Tetragonal Pb3RuFe2O9 from first principles

This crystal was built from Sr3TiFe2O9 (P4/mmm; itself a constructed crystal) by replacing Ti by Ru, then replacing Sr by Pb.

How was it computed?
We optimised the atoms and lattice with plane-wave PBEsol in VASP, keeping the symmetry. We then ran the hybrid HSE06 (VASP) on the result.

Computing times, on virtual CPUs of a shared Intel Xeon server
Method | k-points | One run
PBEsol (VASP) | 9×9×3 | 3.7 min on 16 CPUs
r2SCAN (VASP) | 9×9×3 | 6.8 min on 16 CPUs
rMS-RPBEl (VASP) | 9×9×3 | 7.6 min on 16 CPUs
HSE06 (VASP) | 5×5×2 | 3 h on 16 CPUs
One run is the wall time to compute the 15-atom cell from scratch, at fixed geometry with those k-points, plus any analysis of its bands, orbitals and charges, which differs between methods.

A machine-learned potential finds that this structure, once disturbed, distorts and gains at least 11 meV per atom. The density of states is a broadened average over interpolated bands, and can be 20% or more from the value at the Fermi level itself. Bulk Pb3RuFe2O9 was computed with parallel spins. At its relaxed geometry under PBEsol, one antiparallel start ends about 20 meV per magnetic atom higher, and no other order was tried.

What does the calculation predict?
Formation energy (eV/atom): PBEsol gives −1.183
Spin moment per atom (μB): PBEsol gives 0.48, HSE06 gives 0.79
Volume per atom (Å³): PBEsol gives 11.56
Density of states within 0.4 eV of E_F (states/eV per atom): PBEsol gives 0.44

It has no band gap in PBEsol, and the states at the Fermi level are mainly Fe d, Ru d and O p. r2SCAN in the program VASP disagrees on the density of states within 0.4 eV of E_F, giving 0.26 states/eV per atom. The machine-learned potential SevenNet-0 disagrees on the volume per atom, giving 12.67 Å³. PBEsol+DMFT in the program w2dynamics has no result, as it moved more charge than its fixed density allows.

What is known of its stability?
At 0 K, the machine-learned potential SevenNet-0 finds it unstable, with imaginary vibration at the zone centre (down to 91i cm⁻¹).

Where are the atoms?
data_Pb3RuFe2O9
_symmetry_space_group_name_H-M 'P4/mmm'
_symmetry_Int_Tables_number 123
_cell_length_a 3.822
_cell_length_b 3.822
_cell_length_c 11.866
_cell_angle_alpha 90
_cell_angle_beta 90
_cell_angle_gamma 90
loop_
_atom_site_label
_atom_site_fract_x
_atom_site_fract_y
_atom_site_fract_z
O1 0.5 0.5 0
O2 0 0.5 0.5
O3 0.5 0.5 0.3319
O4 0 0.5 0.1656
Ru1 0.5 0.5 0.5
Fe1 0.5 0.5 0.1615
Pb1 0 0 0
Pb2 0 0 0.3136